Relaxed structures: Fm-3m MgO(100) on R-3m KErS2(0001)

10 cells of MgO(100) on 6 of KErS2(0001), with [001] along [1-210]; the film is strained by −1.2% and −4.9% in the plane and +2.0% along its normal. The learned potential PET-MAD placed the film on the substrate, for up to three pairs of terminations. DFT then relaxed up to 6 Å on each side of the interface, with the rest of the substrate held and the rest of the film rigid, and the same atoms of each slab alone.

The interface (18 Er, 18 K, 90 Mg, 90 O and 36 S atoms), relaxed in r2SCAN+rVV10:
252
Lattice="-7.9591 0 0 -1.9898 -10.3391 0 0 0 56" pbc="T T F"
K -7.982 -6.907 7.035
K -2.013 -3.461 7.035
K -4.003 -0.015 7.035
S -5.973 -8.043 8.893
S -1.989 -8.04 8.926
S -7.963 -4.596 8.893
S -3.979 -4.593 8.926
S -5.969 -1.147 8.926
S -1.993 -1.15 8.893
Er -7.979 -9.201 10.429
Er -3.966 -9.185 10.39
Er -2.009 -5.755 10.429
Er -5.956 -5.739 10.39
Er -7.946 -2.292 10.39
Er -3.999 -2.308 10.429
S -5.956 -10.33 11.917
S -7.946 -6.884 11.917
S -3.994 -6.9 11.918
S -5.983 -3.453 11.918
S -1.977 -3.437 11.917
S -0.014 -0.007 11.918
K -5.969 -8.041 14.055
K -1.99 -8.041 14.055
K -7.959 -4.595 14.055
K -3.979 -4.595 14.055
K -5.969 -1.149 14.055
K -1.99 -1.149 14.055
S -7.959 -9.19 16.22
S -3.979 -9.19 16.22
S -5.969 -5.744 16.22
S -1.99 -5.744 16.22
S -7.959 -2.298 16.22
S -3.979 -2.298 16.22
Er -7.959 -6.893 17.688
Er -3.979 -6.893 17.688
Er -5.969 -3.446 17.688
Er -1.99 -3.446 17.688
Er -3.98 0 17.688
Er 0 0 17.688
S -5.969 -8.041 19.156
S -1.99 -8.041 19.156
S -7.959 -4.595 19.156
S -3.979 -4.595 19.156
S -5.969 -1.149 19.156
S -1.99 -1.149 19.156
K -7.959 -9.19 21.321
K -3.979 -9.19 21.321
K -5.969 -5.744 21.321
K -1.99 -5.744 21.321
K -7.959 -2.298 21.321
K -3.979 -2.298 21.321
S -9.938 -10.333 23.508
S -7.971 -6.901 23.51
S -3.967 -6.888 23.508
S -2 -3.454 23.51
S -5.956 -3.441 23.506
S -3.99 -0.008 23.509
Er -2.011 -8.054 25.001
Er -5.951 -8.033 24.97
Er -7.939 -4.586 24.969
Er -3.996 -4.608 24.998
Er -5.988 -1.162 24.996
Er -1.971 -1.138 24.972
S -5.966 -5.743 26.447
S -7.956 -2.297 26.447
S -7.96 -9.19 26.467
S -3.983 -9.192 26.452
S -1.986 -5.745 26.47
S -3.98 -2.299 26.468
K -5.974 -10.337 28.321
K -7.927 -6.884 28.319
K -1.969 -3.436 28.316
O -8.895 -8.608 31.81
O -4.923 -8.614 31.811
Mg -2.93 -8.612 31.818
O -6.916 -6.544 31.782
Mg -4.918 -6.542 31.818
O -2.929 -6.544 31.832
Mg -6.906 -4.47 31.828
O -4.918 -4.477 31.831
O -0.943 -4.474 31.784
O -6.908 -2.407 31.832
Mg -4.921 -2.414 31.828
O -2.925 -2.41 31.783
Mg -6.91 -0.341 31.819
O -4.912 -0.339 31.779
O -0.94 -0.34 31.832
Mg -6.909 -8.611 31.868
Mg -8.906 -6.544 31.877
Mg -2.935 -4.484 31.864
Mg -0.932 -2.4 31.862
Mg -2.921 -0.339 31.876
Mg -8.902 -8.615 33.976
O -6.909 -8.611 33.979
Mg -4.916 -8.607 33.976
O -2.929 -8.611 33.984
O -8.896 -6.542 33.983
Mg -6.906 -6.54 33.979
O -4.923 -6.545 33.981
Mg -2.934 -6.548 33.977
O -6.912 -4.478 33.979
Mg -4.921 -4.477 33.971
O -2.926 -4.474 33.983
Mg -0.938 -4.474 33.984
Mg -6.906 -2.407 33.971
O -4.915 -2.406 33.979
Mg -2.93 -2.41 33.984
O -0.942 -2.409 33.983
O -6.904 -0.339 33.98
Mg -4.921 -0.343 33.979
O -2.931 -0.342 33.982
Mg -0.934 -0.336 33.976
O -8.898 -8.611 36.125
Mg -6.909 -8.611 36.127
O -4.919 -8.612 36.125
Mg -2.929 -8.611 36.126
Mg -8.899 -6.544 36.127
O -6.909 -6.544 36.125
Mg -4.919 -6.543 36.126
O -2.929 -6.543 36.125
Mg -6.908 -4.475 36.126
O -4.919 -4.475 36.124
Mg -2.93 -4.476 36.127
O -0.939 -4.476 36.126
O -6.908 -2.408 36.124
Mg -4.919 -2.408 36.126
O -2.929 -2.408 36.126
Mg -0.939 -2.407 36.127
Mg -6.908 -0.34 36.126
O -4.918 -0.34 36.125
Mg -2.929 -0.34 36.127
O -0.939 -0.34 36.125
Mg -8.898 -8.611 38.269
O -6.909 -8.611 38.269
Mg -4.919 -8.611 38.269
O -2.929 -8.611 38.269
O -8.898 -6.543 38.269
Mg -6.909 -6.543 38.269
O -4.919 -6.543 38.269
Mg -2.929 -6.543 38.269
O -6.909 -4.476 38.269
Mg -4.919 -4.476 38.269
O -2.929 -4.476 38.269
Mg -0.939 -4.476 38.269
Mg -6.909 -2.408 38.269
O -4.919 -2.408 38.269
Mg -2.929 -2.408 38.269
O -0.939 -2.408 38.269
O -6.908 -0.34 38.269
Mg -4.919 -0.34 38.269
O -2.929 -0.34 38.269
Mg -0.939 -0.34 38.269
O -8.898 -8.611 40.404
Mg -6.909 -8.611 40.404
O -4.919 -8.611 40.404
Mg -2.929 -8.611 40.404
Mg -8.898 -6.543 40.404
O -6.909 -6.543 40.404
Mg -4.919 -6.543 40.404
O -2.929 -6.543 40.404
Mg -6.909 -4.476 40.404
O -4.919 -4.476 40.404
Mg -2.929 -4.476 40.404
O -0.939 -4.476 40.404
O -6.909 -2.408 40.404
Mg -4.919 -2.408 40.404
O -2.929 -2.408 40.404
Mg -0.939 -2.408 40.404
Mg -6.908 -0.34 40.404
O -4.919 -0.34 40.404
Mg -2.929 -0.34 40.404
O -0.939 -0.34 40.404
Mg -8.898 -8.611 42.539
O -6.909 -8.611 42.539
Mg -4.919 -8.611 42.539
O -2.929 -8.611 42.539
O -8.898 -6.543 42.539
Mg -6.909 -6.543 42.539
O -4.919 -6.543 42.539
Mg -2.929 -6.543 42.539
O -6.909 -4.476 42.539
Mg -4.919 -4.476 42.539
O -2.929 -4.476 42.539
Mg -0.939 -4.476 42.539
Mg -6.909 -2.408 42.539
O -4.919 -2.408 42.539
Mg -2.929 -2.408 42.539
O -0.939 -2.408 42.539
O -6.908 -0.34 42.539
Mg -4.919 -0.34 42.539
O -2.929 -0.34 42.539
Mg -0.939 -0.34 42.539
O -8.899 -8.613 44.657
Mg -6.909 -8.613 44.677
O -4.92 -8.613 44.657
Mg -2.93 -8.613 44.677
Mg -8.899 -6.545 44.677
O -6.909 -6.545 44.657
Mg -4.919 -6.545 44.677
O -2.93 -6.545 44.657
Mg -6.909 -4.477 44.677
O -4.92 -4.477 44.657
Mg -2.93 -4.477 44.677
O -0.94 -4.477 44.657
O -6.909 -2.409 44.657
Mg -4.919 -2.409 44.677
O -2.93 -2.409 44.657
Mg -0.94 -2.409 44.677
Mg -6.909 -0.341 44.677
O -4.92 -0.341 44.657
Mg -2.93 -0.341 44.677
O -0.94 -0.341 44.657
Mg -8.9 -8.613 46.806
O -6.91 -8.614 46.787
Mg -4.92 -8.613 46.806
O -2.931 -8.614 46.787
O -8.9 -6.546 46.787
Mg -6.91 -6.545 46.806
O -4.921 -6.546 46.787
Mg -2.93 -6.545 46.806
O -6.91 -4.478 46.787
Mg -4.92 -4.478 46.806
O -2.931 -4.478 46.787
Mg -0.941 -4.478 46.806
Mg -6.91 -2.41 46.806
O -4.921 -2.41 46.787
Mg -2.93 -2.41 46.806
O -0.941 -2.41 46.787
O -6.91 -0.342 46.787
Mg -4.92 -0.342 46.806
O -2.931 -0.342 46.787
Mg -0.941 -0.342 46.806
O -8.9 -8.615 48.944
Mg -6.91 -8.615 48.934
O -4.92 -8.615 48.944
Mg -2.93 -8.615 48.934
Mg -8.9 -6.547 48.934
O -6.91 -6.547 48.944
Mg -4.92 -6.547 48.934
O -2.93 -6.547 48.944
Mg -6.91 -4.479 48.934
O -4.92 -4.479 48.944
Mg -2.93 -4.479 48.934
O -0.941 -4.479 48.944
O -6.91 -2.411 48.944
Mg -4.92 -2.411 48.934
O -2.93 -2.411 48.944
Mg -0.941 -2.411 48.934
Mg -6.91 -0.344 48.934
O -4.92 -0.343 48.944
Mg -2.93 -0.344 48.934
O -0.941 -0.343 48.944

The strained slab of Fm-3m MgO(100) alone (90 Mg and 90 O atoms), relaxed in r2SCAN+rVV10:
180
Lattice="-7.9591 0 0 -1.9898 -10.3391 0 0 0 30.24" pbc="T T F"
O -8.897 -8.609 6.536
O -4.918 -8.609 6.536
O -6.907 -6.542 6.536
O -2.928 -6.542 6.536
O -4.918 -4.474 6.536
O -0.938 -4.474 6.536
O -6.907 -2.406 6.536
O -2.928 -2.406 6.536
O -4.918 -0.338 6.536
O -0.938 -0.338 6.536
Mg -6.907 -8.609 6.573
Mg -2.928 -8.609 6.573
Mg -8.897 -6.542 6.573
Mg -4.918 -6.542 6.573
Mg -6.907 -4.474 6.573
Mg -2.928 -4.474 6.573
Mg -4.918 -2.406 6.573
Mg -0.938 -2.406 6.573
Mg -6.907 -0.338 6.573
Mg -2.928 -0.338 6.573
Mg -8.897 -8.609 8.697
O -6.907 -8.609 8.703
Mg -4.918 -8.609 8.697
O -2.928 -8.609 8.703
O -8.897 -6.541 8.703
Mg -6.907 -6.541 8.697
O -4.918 -6.541 8.703
Mg -2.928 -6.541 8.697
O -6.907 -4.474 8.703
Mg -4.918 -4.474 8.697
O -2.928 -4.474 8.703
Mg -0.938 -4.474 8.697
Mg -6.907 -2.406 8.697
O -4.918 -2.406 8.703
Mg -2.928 -2.406 8.697
O -0.938 -2.406 8.703
O -6.907 -0.338 8.703
Mg -4.918 -0.338 8.697
O -2.928 -0.338 8.703
Mg -0.938 -0.338 8.697
O -8.897 -8.609 10.843
Mg -6.907 -8.609 10.843
O -4.918 -8.609 10.843
Mg -2.928 -8.609 10.843
Mg -8.897 -6.541 10.843
O -6.907 -6.541 10.843
Mg -4.917 -6.541 10.843
O -2.928 -6.541 10.843
Mg -6.907 -4.473 10.843
O -4.918 -4.473 10.843
Mg -2.928 -4.473 10.843
O -0.938 -4.473 10.843
O -6.907 -2.406 10.843
Mg -4.918 -2.406 10.843
O -2.928 -2.406 10.843
Mg -0.938 -2.405 10.843
Mg -6.907 -0.338 10.843
O -4.918 -0.338 10.843
Mg -2.928 -0.338 10.843
O -0.938 -0.338 10.843
Mg -8.897 -8.609 12.985
O -6.907 -8.609 12.985
Mg -4.917 -8.609 12.985
O -2.928 -8.609 12.985
O -8.897 -6.541 12.985
Mg -6.907 -6.541 12.985
O -4.917 -6.541 12.985
Mg -2.928 -6.541 12.985
O -6.907 -4.473 12.985
Mg -4.917 -4.473 12.985
O -2.928 -4.473 12.985
Mg -0.938 -4.473 12.985
Mg -6.907 -2.405 12.985
O -4.917 -2.405 12.985
Mg -2.928 -2.405 12.985
O -0.938 -2.405 12.985
O -6.907 -0.338 12.985
Mg -4.917 -0.338 12.985
O -2.928 -0.338 12.985
Mg -0.938 -0.338 12.985
O -8.897 -8.609 15.12
Mg -6.907 -8.609 15.12
O -4.917 -8.609 15.12
Mg -2.928 -8.609 15.12
Mg -8.897 -6.541 15.12
O -6.907 -6.541 15.12
Mg -4.917 -6.541 15.12
O -2.928 -6.541 15.12
Mg -6.907 -4.473 15.12
O -4.917 -4.473 15.12
Mg -2.928 -4.473 15.12
O -0.938 -4.473 15.12
O -6.907 -2.405 15.12
Mg -4.917 -2.405 15.12
O -2.928 -2.405 15.12
Mg -0.938 -2.405 15.12
Mg -6.907 -0.338 15.12
O -4.917 -0.338 15.12
Mg -2.928 -0.338 15.12
O -0.938 -0.338 15.12
Mg -8.897 -8.609 17.255
O -6.907 -8.609 17.255
Mg -4.917 -8.609 17.255
O -2.928 -8.609 17.255
O -8.897 -6.541 17.255
Mg -6.907 -6.541 17.255
O -4.917 -6.541 17.255
Mg -2.928 -6.541 17.255
O -6.907 -4.473 17.255
Mg -4.917 -4.473 17.255
O -2.928 -4.473 17.255
Mg -0.938 -4.473 17.255
Mg -6.907 -2.405 17.255
O -4.917 -2.405 17.255
Mg -2.928 -2.405 17.255
O -0.938 -2.405 17.255
O -6.907 -0.338 17.255
Mg -4.917 -0.338 17.255
O -2.928 -0.338 17.255
Mg -0.938 -0.338 17.255
O -8.898 -8.61 19.372
Mg -6.908 -8.61 19.393
O -4.918 -8.61 19.372
Mg -2.928 -8.61 19.393
Mg -8.898 -6.542 19.393
O -6.908 -6.542 19.372
Mg -4.918 -6.542 19.393
O -2.929 -6.542 19.372
Mg -6.908 -4.475 19.393
O -4.918 -4.474 19.372
Mg -2.928 -4.475 19.393
O -0.939 -4.474 19.372
O -6.908 -2.407 19.372
Mg -4.918 -2.407 19.393
O -2.929 -2.407 19.372
Mg -0.939 -2.407 19.393
Mg -6.908 -0.339 19.393
O -4.919 -0.339 19.372
Mg -2.928 -0.339 19.393
O -0.939 -0.339 19.372
Mg -8.899 -8.611 21.522
O -6.909 -8.611 21.503
Mg -4.919 -8.611 21.522
O -2.929 -8.611 21.503
O -8.899 -6.543 21.503
Mg -6.909 -6.543 21.522
O -4.919 -6.543 21.503
Mg -2.929 -6.543 21.522
O -6.909 -4.476 21.503
Mg -4.919 -4.475 21.522
O -2.929 -4.476 21.503
Mg -0.939 -4.475 21.522
Mg -6.909 -2.407 21.522
O -4.919 -2.408 21.503
Mg -2.929 -2.407 21.522
O -0.94 -2.408 21.503
O -6.909 -0.34 21.503
Mg -4.919 -0.34 21.522
O -2.929 -0.34 21.503
Mg -0.939 -0.34 21.522
Mg -6.909 -8.612 23.649
Mg -2.929 -8.612 23.649
Mg -8.898 -6.545 23.649
Mg -4.919 -6.545 23.649
Mg -6.909 -4.477 23.649
Mg -2.929 -4.477 23.649
Mg -4.919 -2.409 23.649
Mg -0.939 -2.409 23.649
Mg -6.909 -0.341 23.649
Mg -2.929 -0.341 23.649
O -8.898 -8.612 23.66
O -4.919 -8.612 23.66
O -6.909 -6.544 23.66
O -2.929 -6.544 23.66
O -4.919 -4.477 23.66
O -0.939 -4.477 23.66
O -6.909 -2.409 23.66
O -2.929 -2.409 23.66
O -4.919 -0.341 23.66
O -0.939 -0.341 23.66
